Relaxed structures from a DFT study of Au on N's site in free-standing monolayer h-BN

They can include metastable forms and reference structures, such as a clean host or a free molecule. Learned potentials proposed many of the starting structures, and made any amorphous part.

A slab (AuB81N80), relaxed in HSE06:
162
Lattice="22.4557 0 0 -11.2278 19.4472 0 0 0 16" pbc="T T F"
B 4.985 0.001 7.025
B 7.481 0.001 6.996
B 9.979 0.001 6.979
B 12.477 0.001 6.976
B 14.975 0.001 6.988
B 17.471 0.001 7.018
N 4.971 1.44 7.031
N 7.476 1.441 6.999
N 9.978 1.441 6.983
N 12.478 1.441 6.981
N 14.98 1.441 6.996
N 17.485 1.44 7.031
B 6.224 2.158 7.015
B 8.727 2.16 6.991
B 11.228 2.16 6.983
B 13.729 2.16 6.991
B 16.232 2.159 7.017
N 6.228 3.598 7.017
N 8.728 3.6 6.994
N 11.228 3.601 6.987
N 13.727 3.601 6.997
N 16.228 3.598 7.025
B 4.978 4.315 7.032
B 7.479 4.319 7.003
B 9.978 4.32 6.99
B 12.477 4.32 6.993
B 14.977 4.319 7.011
B 17.477 4.315 7.044
N -2.485 5.745 7.04
N 2.484 5.744 7.026
N 0 5.757 7.036
N 4.983 5.755 7.015
N 7.481 5.759 6.999
N 9.979 5.761 6.992
N 12.477 5.761 6.996
N 14.975 5.759 7.013
N 17.473 5.755 7.033
B -3.734 6.471 7.03
B -1.245 6.477 7.029
B 1.245 6.476 7.02
B 3.733 6.471 7.012
B 6.232 6.478 7.002
B 8.73 6.481 6.993
B 11.228 6.482 6.994
B 13.726 6.481 7.004
B 16.224 6.478 7.021
N -3.738 7.915 7.018
N -1.247 7.918 7.01
N 1.247 7.917 7.001
N 3.738 7.914 6.995
N 6.235 7.919 6.992
N 8.731 7.922 6.99
N 11.228 7.923 6.995
N 13.724 7.922 7.005
N 16.221 7.919 7.016
B -4.987 8.638 7.015
B -2.494 8.639 7.01
B 0 8.639 7
B 2.494 8.639 6.991
B 4.987 8.638 6.988
B 7.483 8.642 6.988
B 9.98 8.644 6.992
B 12.476 8.644 7.001
B 14.973 8.642 7.01
N -4.989 10.081 7.011
N -2.495 10.081 7.002
N 0 10.081 6.989
N 2.495 10.08 6.98
N 4.99 10.081 6.979
N 7.485 10.084 6.985
N 9.98 10.086 6.994
N 12.475 10.086 7.003
N 14.971 10.084 7.011
B -6.237 10.804 7.011
B -3.742 10.802 7.005
B -1.247 10.802 6.992
B 1.248 10.802 6.98
B 3.743 10.802 6.976
B 6.237 10.804 6.98
B 8.733 10.807 6.99
B 11.228 10.807 7.001
B 13.723 10.807 7.009
N -6.24 12.246 7.011
N -3.743 12.244 7.001
N -1.248 12.243 6.986
N 1.248 12.243 6.973
N 3.744 12.244 6.97
N 6.24 12.247 6.978
N 8.735 12.249 6.993
N 11.228 12.25 7.008
N 13.721 12.249 7.013
B -7.487 12.97 7.014
B -4.991 12.966 7.006
B -2.496 12.964 6.991
B 0 12.964 6.976
B 2.496 12.964 6.969
B 4.992 12.966 6.972
B 7.488 12.97 6.987
B 9.981 12.972 7.006
B 12.475 12.972 7.016
N -7.49 14.413 7.017
N -4.992 14.407 7.004
N -2.496 14.405 6.987
N 0 14.405 6.972
N 2.497 14.405 6.966
N 4.993 14.407 6.972
N 7.491 14.413 6.991
N 9.983 14.416 7.018
N 12.473 14.416 7.028
B -8.738 15.139 7.027
B -6.24 15.129 7.011
B -3.744 15.126 6.995
B -1.248 15.126 6.978
B 1.248 15.126 6.967
B 3.745 15.127 6.969
B 6.241 15.129 6.984
B 8.738 15.139 7.01
B 11.228 15.14 7.037
N -8.742 16.584 7.038
N -6.241 16.569 7.013
N -3.745 16.567 6.993
N -1.248 16.567 6.976
N 1.249 16.567 6.967
N 3.745 16.568 6.972
N 6.242 16.569 6.991
N 8.743 16.584 7.024
B -7.488 17.291 7.03
B -4.993 17.288 7.004
B -2.496 17.287 6.984
B 0 17.287 6.971
B 2.497 17.287 6.97
B 4.994 17.288 6.984
B 7.489 17.291 7.015
N -7.489 18.729 7.039
N -4.994 18.729 7.005
N -2.497 18.728 6.984
N 0 18.728 6.973
N 2.498 18.728 6.975
N 4.995 18.729 6.994
N 7.489 18.729 7.031
B 2.496 0 7.083
B 19.961 0.001 7.08
N 2.458 1.431 7.111
N 19.998 1.432 7.115
B 3.715 2.155 7.067
B 18.741 2.155 7.072
N -1.221 3.572 7.115
N 1.22 3.571 7.107
N 3.727 3.592 7.062
N 18.728 3.592 7.074
B -2.476 4.3 7.075
B 0 4.32 7.082
B 2.476 4.299 7.064
N 11.228 16.585 7.064
B -9.989 17.314 7.069
B 9.99 17.315 7.063
N -9.991 18.765 7.108
N 9.993 18.766 7.103
B 0.001 0.07 7.228
B -1.191 2.127 7.248
B 1.19 2.125 7.238
Au -0.002 1.445 9.034

A slab (AuB81N80, charge -1, net moment 1 μB), relaxed in HSE06:
162
Lattice="22.4557 0 0 -11.2278 19.4472 0 0 0 16" pbc="T T F"
N -3.722 7.886 6.748
B -4.97 8.621 6.746
N -4.985 10.072 6.735
B -6.233 10.807 6.739
B -3.739 10.793 6.749
N -6.245 12.255 6.735
B -7.494 12.994 6.744
B -4.998 12.973 6.748
N -7.507 14.441 6.747
N -1.157 3.46 6.814
N 18.751 3.561 6.846
B -2.412 4.215 6.807
B 17.506 4.288 6.839
N -2.453 5.689 6.78
N 17.492 5.733 6.784
N 14.989 5.753 6.832
B -3.7 6.429 6.768
B -1.222 6.432 6.82
B 13.741 6.479 6.843
B 16.245 6.463 6.791
N -1.236 7.889 6.798
N 13.736 7.923 6.811
N 16.233 7.91 6.761
B -2.481 8.613 6.766
B 14.986 8.64 6.774
B 12.488 8.65 6.834
N -2.493 10.064 6.764
N -0.002 10.066 6.839
N 12.482 10.095 6.81
N 14.976 10.087 6.754
B -1.249 10.788 6.802
B 11.234 10.822 6.841
B 13.728 10.819 6.773
N -3.749 12.241 6.755
N -1.255 12.234 6.812
N 11.229 12.265 6.829
N 13.719 12.265 6.759
B -2.503 12.96 6.791
B 12.472 12.998 6.788
N -5.006 14.417 6.764
N -2.508 14.404 6.812
N 12.464 14.443 6.782
B -3.757 15.132 6.803
B -8.758 15.189 6.766
B -6.256 15.153 6.765
B 11.22 15.178 6.837
N -8.774 16.639 6.779
N -6.261 16.593 6.798
N -3.759 16.573 6.841
N 11.212 16.619 6.845
B -7.516 17.333 6.82
B -10.031 17.411 6.806
N -10.057 18.877 6.813
B 9.971 0 6.947
B -0.131 0.237 6.86
B -1.109 1.929 6.858
N 13.736 3.597 6.917
N 16.239 3.587 6.892
B 12.489 4.32 6.919
B 14.994 4.31 6.88
N 0.018 5.716 6.918
N 12.489 5.763 6.889
B 11.241 6.486 6.909
N 1.25 7.902 6.921
N 11.239 7.929 6.882
B 0.004 8.617 6.851
B 2.493 8.628 6.948
B 9.99 8.653 6.908
N 2.492 10.072 6.921
N 7.491 10.09 6.946
N 9.988 10.095 6.886
B 1.242 10.789 6.882
B 3.738 10.795 6.942
B 8.738 10.816 6.915
N 1.239 12.233 6.885
N 3.735 12.237 6.941
N 8.736 12.257 6.913
B -0.009 12.955 6.857
B 2.485 12.955 6.924
B 7.484 12.974 6.947
B 9.982 12.991 6.877
N -0.013 14.398 6.877
N 2.482 14.396 6.942
N 9.978 14.431 6.889
B -1.261 15.122 6.858
B 1.234 15.118 6.922
N -1.262 16.564 6.888
N 1.233 16.559 6.944
B -5.011 17.302 6.852
B -2.51 17.289 6.885
B -0.013 17.283 6.927
N -5.006 18.74 6.923
N -2.506 18.73 6.925
N -0.01 18.724 6.946
N -7.516 18.765 6.918
B 4.966 0.018 6.978
B 7.471 0.006 6.951
B 2.45 0.055 7.018
N 7.483 1.446 7
N 9.979 1.442 6.966
N 12.476 1.438 6.96
N 14.973 1.433 6.978
N 17.473 1.424 7.009
N 19.976 1.397 7.008
B 16.234 2.146 6.962
B 18.75 2.126 6.968
B 8.731 2.164 6.993
B 11.23 2.16 6.96
B 13.73 2.155 6.952
N 8.74 3.606 7.008
N 11.237 3.603 6.951
B 0.025 4.255 7.018
B 7.491 4.326 7.05
B 9.989 4.324 6.972
N 7.496 5.768 7.036
N 9.992 5.767 6.957
B 1.251 6.453 6.977
B 6.244 6.485 7.048
B 8.742 6.488 6.983
N 3.746 7.918 6.997
N 6.245 7.927 7.004
N 8.743 7.93 6.955
B 4.992 8.64 6.989
B 7.492 8.649 6.969
N 4.991 10.082 6.961
B 6.238 10.806 6.955
N 6.236 12.246 6.955
B 4.983 12.959 6.961
N 4.978 14.397 6.984
N 7.48 14.411 6.973
B 3.73 15.117 6.979
B 6.227 15.121 7.003
B 8.728 15.147 6.958
N 3.725 16.556 7.004
N 6.218 16.554 7.042
N 8.722 16.581 7.007
B 2.481 17.279 6.981
B 4.975 17.277 7.036
B 9.969 17.336 6.967
N 2.482 18.72 6.988
N 4.97 18.715 7.044
N 9.951 18.763 7.009
B 1.239 19.444 6.966
B 3.733 19.44 7.007
N 4.986 1.453 7.074
B 6.233 2.167 7.061
N 6.247 3.608 7.101
N 2.504 5.752 7.073
N 5 5.767 7.1
B 3.745 6.475 7.059
B 7.467 17.279 7.052
N 7.449 18.706 7.082
B 6.222 19.435 7.054
B 8.694 19.425 7.055
B 3.736 2.168 7.216
B 2.497 4.312 7.216
B 4.995 4.324 7.156
N 2.495 1.457 7.318
N 1.262 3.593 7.319
N 3.757 3.609 7.25
B 1.292 2.186 7.706
Au 0.109 1.502 9.265

A slab (AuB81N80, charge -2), relaxed in r2SCAN+rVV10:
162
Lattice="22.4948 0 0 -11.2474 19.4811 0 0 0 16" pbc="T T F"
N 18.78 3.574 6.939
B -2.43 4.24 6.928
B 15.017 4.321 6.946
B 17.53 4.304 6.928
N -2.46 5.709 6.908
N 17.521 5.749 6.897
N 15.015 5.766 6.92
B -3.712 6.45 6.89
B -1.227 6.453 6.94
B 13.765 6.493 6.927
B 16.271 6.48 6.898
N -3.729 7.906 6.875
N -1.237 7.907 6.914
N 13.761 7.939 6.91
N 16.262 7.927 6.879
B -4.98 8.641 6.869
B -2.486 8.634 6.886
B 0.005 8.638 6.949
B 12.511 8.666 6.925
B 15.012 8.658 6.886
N -4.992 10.092 6.861
N -2.496 10.085 6.879
N 0 10.086 6.931
N 12.506 10.112 6.912
N 15.004 10.105 6.875
B -6.242 10.826 6.864
B -3.745 10.815 6.867
B -1.249 10.81 6.902
B 11.256 10.839 6.932
B 13.754 10.836 6.888
N -6.253 12.276 6.861
N -3.753 12.263 6.869
N -1.255 12.257 6.903
N 11.252 12.284 6.926
N 13.746 12.284 6.882
B -7.504 13.012 6.87
B -5.003 12.995 6.867
B -2.505 12.984 6.889
B -0.006 12.98 6.93
B 12.497 13.016 6.902
N -5.011 14.442 6.877
N -2.509 14.43 6.901
N -0.01 14.425 6.938
N -7.515 14.463 6.875
N 12.49 14.464 6.901
B -1.259 15.15 6.927
B -8.767 15.206 6.892
B -6.262 15.176 6.884
B -3.76 15.158 6.898
B 11.242 15.194 6.934
N -6.268 16.62 6.911
N -3.762 16.602 6.925
N -1.26 16.594 6.945
N 11.236 16.641 6.944
N -8.783 16.66 6.908
B -5.013 17.331 6.944
B -2.51 17.32 6.948
B -10.04 17.421 6.93
B -7.522 17.356 6.937
B 7.491 0.007 7.005
B 9.993 0.002 6.984
B 12.491 -0.002 6.988
B 22.378 0.192 6.989
N 10 1.446 6.998
N 12.499 1.442 6.987
N 14.999 1.438 6.995
N 17.5 1.429 7.018
N 20.003 1.402 7.039
N 7.502 1.45 7.039
B 21.352 1.968 6.985
B 18.769 2.136 7.008
B 8.753 2.17 7.025
B 11.252 2.166 6.991
B 13.753 2.162 6.982
B 16.257 2.153 6.99
N -1.167 3.483 6.952
N 8.759 3.614 7.036
N 11.258 3.611 6.989
N 13.76 3.606 6.965
N 16.266 3.596 6.954
B 10.01 4.334 7.008
B 12.511 4.33 6.969
N 0.019 5.733 7.028
N 10.012 5.779 7.001
N 12.512 5.775 6.954
B 8.762 6.501 7.023
B 11.262 6.499 6.969
N 1.255 7.92 7.005
N 3.757 7.936 7.048
N 6.26 7.943 7.043
N 8.761 7.945 7.005
N 11.261 7.944 6.955
B 2.502 8.648 7.014
B 5.006 8.659 7.034
B 7.509 8.666 7.015
B 10.01 8.668 6.973
N 2.499 10.093 6.985
N 5.003 10.102 7.009
N 7.506 10.109 6.998
N 10.008 10.113 6.96
B 1.248 10.812 6.955
B 3.748 10.817 6.993
B 6.253 10.826 7.002
B 8.756 10.834 6.977
N 1.244 12.257 6.95
N 3.745 12.26 6.987
N 6.249 12.268 6.997
N 8.753 12.278 6.975
B 2.493 12.98 6.972
B 4.995 12.983 6.997
B 7.499 12.994 6.992
B 10.001 13.009 6.954
N 2.489 14.423 6.978
N 4.989 14.424 7.006
N 7.495 14.435 7.004
N 9.998 14.453 6.962
B 1.24 15.146 6.964
B 3.739 15.145 6.999
B 6.239 15.147 7.017
B 8.744 15.167 6.997
N 1.238 16.59 6.975
N 3.735 16.587 7.009
N 6.231 16.584 7.035
N 8.738 16.606 7.024
B -0.01 17.314 6.966
B 2.488 17.311 6.995
B 4.985 17.308 7.029
B 7.48 17.307 7.042
B 9.985 17.351 7.013
N 4.981 18.75 7.031
N -7.522 18.795 7.024
N -5.01 18.772 6.998
N -2.507 18.764 6.976
N -0.007 18.759 6.978
N 2.489 18.755 6.999
N 9.966 18.786 7.043
N -10.064 18.893 6.953
B 3.74 19.475 7.01
B 6.231 19.47 7.038
B 2.469 0.047 7.127
B 4.985 0.016 7.056
N 5.004 1.457 7.128
B 6.254 2.173 7.099
N 6.263 3.616 7.126
B 0.025 4.278 7.129
B 7.511 4.336 7.075
N 2.514 5.769 7.133
N 5.014 5.78 7.129
N 7.512 5.78 7.065
B 1.257 6.473 7.062
B 3.76 6.494 7.104
B 6.261 6.5 7.079
N 7.464 18.74 7.055
B 8.705 19.456 7.056
B 5.014 4.338 7.181
B 3.762 2.178 7.266
N 3.771 3.62 7.283
B 2.517 4.333 7.269
N 2.517 1.462 7.391
N 1.275 3.612 7.393
B 1.343 2.217 7.753
Au 0.018 1.449 9.139

A slab (AuB81N80, charge -2), relaxed in r2SCAN+rVV10:
162
Lattice="22.4948 0 0 -11.2474 19.4811 0 0 0 16" pbc="T T F"
N -1.169 3.483 6.948
N 18.778 3.573 6.937
B -2.431 4.24 6.926
B 15.015 4.321 6.943
B 17.528 4.303 6.926
N -2.461 5.708 6.907
N 17.52 5.748 6.897
N 12.511 5.774 6.949
N 15.013 5.766 6.917
B -3.714 6.449 6.891
B -1.228 6.452 6.938
B 13.764 6.492 6.923
B 16.27 6.479 6.897
N -3.731 7.905 6.877
N -1.239 7.907 6.914
N 11.259 7.943 6.948
N 13.759 7.938 6.907
N 16.261 7.926 6.881
B -4.981 8.64 6.872
B -2.487 8.633 6.888
B 0.004 8.637 6.947
B 12.509 8.665 6.92
B 15.011 8.657 6.887
N -4.993 10.091 6.866
N -2.497 10.084 6.882
N -0.001 10.086 6.929
N 12.505 10.111 6.908
N 15.002 10.105 6.876
B -6.244 10.826 6.867
B -3.746 10.814 6.872
B -1.251 10.809 6.902
B 1.246 10.811 6.95
B 11.255 10.838 6.925
B 13.753 10.836 6.887
N -6.254 12.275 6.865
N -3.755 12.262 6.874
N -1.256 12.257 6.903
N 1.242 12.256 6.944
N 11.25 12.284 6.919
N 13.745 12.284 6.881
B -7.505 13.012 6.872
B -5.005 12.994 6.871
B -2.506 12.983 6.892
B -0.008 12.979 6.927
B 10 13.008 6.945
B 12.496 13.015 6.898
N -5.012 14.441 6.881
N -2.511 14.429 6.902
N -0.011 14.424 6.934
N -7.516 14.462 6.877
N 12.489 14.463 6.898
B -1.261 15.149 6.926
B -8.769 15.205 6.891
B -6.264 15.175 6.887
B -3.761 15.158 6.901
B 11.241 15.193 6.928
N -6.269 16.619 6.912
N -3.763 16.602 6.926
N -1.262 16.594 6.942
N 11.234 16.641 6.939
N -8.784 16.66 6.907
B -5.015 17.33 6.945
B -2.511 17.319 6.947
B -10.041 17.42 6.926
B -7.523 17.356 6.937
N -10.065 18.892 6.948
B 7.489 0.006 7.004
B 9.991 0.001 6.98
B 22.377 0.191 6.984
N 7.5 1.449 7.037
N 9.999 1.445 6.994
N 12.498 1.442 6.981
N 14.997 1.437 6.99
N 17.499 1.428 7.016
N 20.001 1.402 7.038
B 21.351 1.967 6.982
B 18.768 2.135 7.006
B 8.751 2.169 7.021
B 11.251 2.165 6.986
B 13.752 2.161 6.977
B 16.256 2.152 6.986
N 8.758 3.613 7.031
N 11.257 3.61 6.983
N 13.758 3.605 6.96
N 16.264 3.596 6.951
B 10.008 4.333 7.002
B 12.51 4.329 6.963
N 0.017 5.732 7.025
N 10.01 5.778 6.994
B 8.76 6.501 7.014
B 11.261 6.499 6.963
N 1.254 7.92 7.001
N 3.756 7.935 7.039
N 6.258 7.942 7.033
N 8.759 7.944 6.995
B 2.5 8.647 7.007
B 5.004 8.659 7.023
B 7.507 8.665 7.004
B 10.009 8.667 6.963
N 2.498 10.092 6.977
N 5.001 10.101 6.997
N 7.505 10.108 6.985
N 10.006 10.112 6.95
B 3.747 10.816 6.983
B 6.251 10.825 6.989
B 8.754 10.834 6.966
N 3.743 12.259 6.975
N 6.248 12.267 6.984
N 8.752 12.277 6.963
B 2.492 12.979 6.963
B 4.993 12.982 6.985
B 7.498 12.994 6.98
N 2.488 14.422 6.969
N 4.988 14.423 6.994
N 7.493 14.434 6.993
N 9.997 14.452 6.954
B 1.238 15.145 6.958
B 3.738 15.144 6.989
B 6.238 15.146 7.006
B 8.742 15.167 6.989
N 1.237 16.589 6.968
N 3.734 16.586 7
N 6.23 16.583 7.026
N 8.737 16.605 7.018
B -0.011 17.314 6.961
B 2.487 17.31 6.988
B 4.984 17.308 7.021
B 7.478 17.306 7.036
B 9.984 17.351 7.009
N 4.979 18.749 7.025
N -7.524 18.794 7.023
N -5.011 18.772 6.998
N -2.508 18.763 6.974
N -0.009 18.758 6.973
N 2.487 18.754 6.992
N 9.965 18.786 7.041
B 1.243 19.479 6.982
B 3.739 19.475 7.004
B 6.23 19.469 7.035
B 2.467 0.046 7.124
B 4.983 0.016 7.055
N 5.002 1.456 7.126
B 6.252 2.173 7.096
N 6.261 3.616 7.122
B 0.024 4.277 7.125
B 7.509 4.336 7.07
N 2.512 5.768 7.128
N 5.012 5.779 7.123
N 7.511 5.779 7.057
B 1.255 6.472 7.058
B 3.758 6.493 7.098
B 6.26 6.5 7.071
N 7.463 18.739 7.052
B 8.704 19.456 7.055
B 5.013 4.337 7.177
B 3.76 2.177 7.264
N 3.77 3.619 7.28
B 2.516 4.332 7.265
N 2.515 1.461 7.388
N 1.273 3.611 7.39
B 1.34 2.216 7.75
Au 0.014 1.449 9.135

A slab (AuB81N80, charge -2), relaxed in HSE06:
162
Lattice="22.4557 0 0 -11.2278 19.4472 0 0 0 16" pbc="T T F"
N -2.455 5.693 6.833
N 17.49 5.736 6.819
N 14.988 5.755 6.84
B -3.705 6.434 6.81
B 13.74 6.48 6.843
B 16.242 6.466 6.814
N -3.723 7.888 6.787
N -1.236 7.889 6.83
N 13.736 7.924 6.816
N 16.233 7.911 6.787
B -4.972 8.623 6.777
B -2.482 8.616 6.797
B 14.985 8.641 6.791
B 12.488 8.65 6.829
N -4.985 10.073 6.765
N -2.493 10.065 6.786
N -0.001 10.066 6.84
N 12.483 10.094 6.81
N 14.976 10.087 6.775
B -6.233 10.807 6.766
B -3.74 10.794 6.773
B -1.249 10.789 6.809
B 11.235 10.819 6.83
B 13.729 10.817 6.787
N -3.749 12.241 6.775
N -1.255 12.234 6.81
N -6.245 12.255 6.765
N 11.23 12.263 6.824
N 13.72 12.263 6.781
B -7.493 12.991 6.775
B -4.997 12.972 6.774
B -2.503 12.96 6.799
B -0.009 12.956 6.84
B 12.474 12.993 6.803
N -7.505 14.439 6.786
N -5.005 14.417 6.791
N -2.508 14.404 6.816
N 12.466 14.44 6.809
B -3.756 15.132 6.818
B -1.26 15.122 6.847
B -8.755 15.182 6.806
B -6.255 15.151 6.801
B 11.221 15.168 6.846
N -8.772 16.635 6.832
N -6.261 16.593 6.837
B 9.972 0.001 6.93
B 22.332 0.196 6.919
N 9.981 1.442 6.947
N 12.476 1.439 6.932
N 14.971 1.434 6.938
B 21.316 1.956 6.921
B 16.228 2.148 6.931
B 18.736 2.13 6.95
B 11.231 2.162 6.936
B 13.728 2.157 6.924
N -1.163 3.466 6.893
N 11.237 3.603 6.929
N 13.735 3.598 6.901
N 16.237 3.589 6.889
N 18.747 3.565 6.875
B -2.424 4.227 6.862
B 9.991 4.326 6.947
B 12.488 4.321 6.902
B 14.99 4.313 6.877
B 17.499 4.294 6.859
N 9.993 5.768 6.93
N 12.489 5.764 6.877
B -1.224 6.437 6.863
B 11.241 6.487 6.889
N 1.251 7.903 6.925
N 8.744 7.931 6.921
N 11.24 7.93 6.864
B 0.004 8.62 6.863
B 2.496 8.63 6.932
B 7.494 8.65 6.93
B 9.991 8.652 6.881
N 2.493 10.073 6.897
N 4.992 10.083 6.921
N 7.492 10.09 6.905
N 9.989 10.095 6.861
B 1.243 10.791 6.865
B 3.74 10.796 6.905
B 6.24 10.806 6.91
B 8.739 10.815 6.88
N 1.239 12.233 6.859
N 3.736 12.237 6.897
N 6.236 12.245 6.904
N 8.736 12.256 6.876
B 2.486 12.955 6.884
B 4.984 12.959 6.908
B 7.484 12.971 6.898
B 9.982 12.986 6.856
N -0.012 14.398 6.854
N 2.483 14.396 6.895
N 4.979 14.397 6.921
N 7.48 14.409 6.916
N 9.979 14.428 6.87
B 1.235 15.118 6.885
B 3.73 15.117 6.92
B 6.226 15.119 6.935
B 8.727 15.14 6.912
N -3.758 16.573 6.854
N -1.261 16.564 6.874
N 1.234 16.56 6.905
N 3.726 16.556 6.939
N 8.721 16.577 6.948
N 11.214 16.614 6.865
B -7.513 17.329 6.868
B -5.008 17.301 6.877
B -2.509 17.289 6.882
B -0.012 17.283 6.9
B 2.481 17.28 6.929
B 9.966 17.321 6.94
B -10.026 17.396 6.858
N -5.005 18.74 6.941
N -2.505 18.73 6.919
N -0.01 18.725 6.92
N 2.482 18.721 6.939
N -10.055 18.868 6.892
B 1.239 19.444 6.931
B 4.972 0.017 7.002
B 7.475 0.006 6.952
N 7.486 1.447 6.992
N 17.469 1.425 6.962
N 19.969 1.399 6.983
B 8.735 2.165 6.975
N 8.742 3.607 6.983
B 7.496 4.328 7.022
N 0.018 5.717 6.958
N 7.498 5.769 7.002
B 1.253 6.458 6.991
B 3.751 6.48 7.038
B 6.249 6.488 7.013
B 8.745 6.489 6.951
N 3.749 7.92 6.972
N 6.247 7.928 6.966
B 4.995 8.643 6.953
N 6.218 16.554 6.962
B 4.974 17.277 6.961
B 7.465 17.275 6.972
N 4.97 18.716 6.971
N 7.45 18.706 6.994
N -7.515 18.765 6.965
N 9.948 18.755 6.979
B 3.731 19.44 6.952
B 6.218 19.435 6.98
B 8.689 19.422 6.995
B 2.459 0.052 7.074
N 4.992 1.454 7.081
B 6.24 2.169 7.052
N 6.25 3.61 7.078
B 0.027 4.264 7.071
B 5.004 4.33 7.131
N 2.508 5.757 7.07
N 5.004 5.769 7.07
B 3.752 2.174 7.222
N 3.763 3.614 7.238
B 2.511 4.323 7.217
N 1.271 3.604 7.35
N 2.508 1.46 7.352
B 1.341 2.216 7.739
Au 0.108 1.504 9.235

A slab (AuB81N80, charge +2), relaxed in HSE06:
162
Lattice="22.4557 0 0 -11.2278 19.4472 0 0 0 16" pbc="T T F"
N 11.228 3.602 6.939
B 9.984 4.325 6.935
B 12.472 4.325 6.935
N 9.981 5.763 6.911
N 12.475 5.763 6.911
B 8.738 6.485 6.923
B 11.228 6.484 6.899
B 13.718 6.485 6.923
N 8.734 7.923 6.911
N 11.228 7.923 6.891
N 13.722 7.923 6.911
B 7.49 8.644 6.934
B 9.982 8.642 6.899
B 12.474 8.642 6.899
B 14.966 8.644 6.934
N 7.486 10.083 6.938
N 9.981 10.083 6.912
N 12.475 10.083 6.912
N 14.97 10.083 6.938
B 8.734 10.799 6.936
B 11.228 10.798 6.925
B 13.722 10.799 6.935
B 9.983 0.002 7.015
B 12.473 0.002 7.016
N 9.981 1.442 6.99
N 12.475 1.442 6.99
B 8.741 2.165 7.001
B 11.228 2.164 6.969
B 13.715 2.165 7.002
N 8.735 3.603 6.97
N 13.721 3.603 6.971
B 7.497 4.328 6.997
B 14.959 4.328 6.998
N 7.488 5.763 6.964
N 14.968 5.763 6.965
B 6.249 6.489 6.996
B 16.207 6.489 6.996
N 6.24 7.924 6.969
N 16.216 7.924 6.969
B 4.998 8.649 6.999
B 17.458 8.649 6.999
N -4.992 10.084 6.987
N -2.496 10.083 7.041
N 2.496 10.083 7.041
N 4.992 10.084 6.987
B -3.745 10.805 7.012
B -1.249 10.807 7.048
B 1.249 10.807 7.048
B 3.745 10.805 7.012
B 6.24 10.802 6.968
B 16.215 10.802 6.967
N -6.238 12.243 6.988
N -3.744 12.244 7.015
N -1.248 12.244 7.036
N 1.248 12.244 7.036
N 3.744 12.244 7.015
N 6.238 12.243 6.989
N 8.733 12.242 6.972
N 11.228 12.242 6.967
N 13.723 12.242 6.971
B -4.99 12.962 7.013
B -2.495 12.965 7.029
B 0 12.965 7.036
B 2.496 12.965 7.029
B 4.99 12.962 7.014
B 7.484 12.955 7.003
B 9.98 12.952 7
B 12.476 12.952 6.999
B 14.971 12.955 7.002
N -4.991 14.405 7.045
N -2.496 14.405 7.038
N 0 14.405 7.037
N 2.496 14.405 7.038
N 4.992 14.405 7.046
B -1.247 15.125 7.038
B 1.247 15.125 7.038
N -1.248 16.567 7.039
N 1.248 16.567 7.039
B 0 17.287 7.031
N -2.495 18.728 7.045
N 0 18.728 7.018
N 2.495 18.728 7.046
B 7.495 0.001 7.079
B 14.961 0.001 7.08
N 7.489 1.442 7.058
N 14.966 1.442 7.06
B 6.261 2.168 7.112
B 16.195 2.168 7.113
N 6.243 3.604 7.075
N 16.213 3.604 7.076
B 5.014 4.335 7.133
B 17.442 4.335 7.134
N 4.995 5.765 7.073
N 17.461 5.765 7.074
B 3.76 6.498 7.109
B 18.696 6.498 7.11
N -3.746 7.926 7.055
N -1.249 7.922 7.136
N 1.249 7.922 7.136
N 3.746 7.926 7.055
B -2.501 8.65 7.075
B 0 8.652 7.114
B 2.501 8.65 7.075
N 0 10.082 7.068
N -7.485 14.401 7.059
N 7.485 14.401 7.06
N 9.98 14.4 7.079
N 12.476 14.4 7.078
B -6.234 15.117 7.079
B -3.741 15.123 7.051
B 3.741 15.123 7.052
B 6.234 15.117 7.08
B 8.728 15.102 7.115
B 11.228 15.098 7.137
B 13.728 15.102 7.114
N -6.239 16.565 7.141
N -3.744 16.567 7.072
N 3.744 16.567 7.073
N 6.239 16.565 7.143
B -4.983 17.282 7.119
B -2.492 17.286 7.052
B 2.492 17.286 7.053
B 4.983 17.282 7.12
N -4.99 18.728 7.141
N 4.99 18.728 7.142
N 5.004 1.442 7.224
N 17.452 1.442 7.226
N -2.503 5.773 7.222
N 2.503 5.773 7.221
B -1.256 6.502 7.227
B 1.256 6.502 7.226
N -8.727 16.554 7.227
N 8.727 16.554 7.228
B -7.473 17.269 7.232
B 7.473 17.269 7.233
B -6.216 19.445 7.231
B 6.216 19.445 7.232
B 3.802 2.178 7.343
B 18.654 2.178 7.344
N 3.754 3.608 7.28
N 18.702 3.608 7.281
B 2.54 4.364 7.341
B 19.916 4.364 7.342
N 0 5.766 7.321
N 11.228 16.553 7.284
B 9.966 17.226 7.347
B 12.49 17.226 7.346
N -7.481 18.725 7.326
N 7.482 18.725 7.327
B 0 4.37 7.505
B -8.691 19.423 7.508
B 8.691 19.423 7.509
N 2.535 1.436 7.574
N 19.921 1.436 7.575
N -1.263 3.638 7.573
N 1.264 3.638 7.572
N -9.956 18.695 7.576
N 9.957 18.695 7.577
B 1.47 2.289 7.789
B 20.986 2.289 7.79
B 11.228 19.191 7.792
Au 0 1.442 9.109
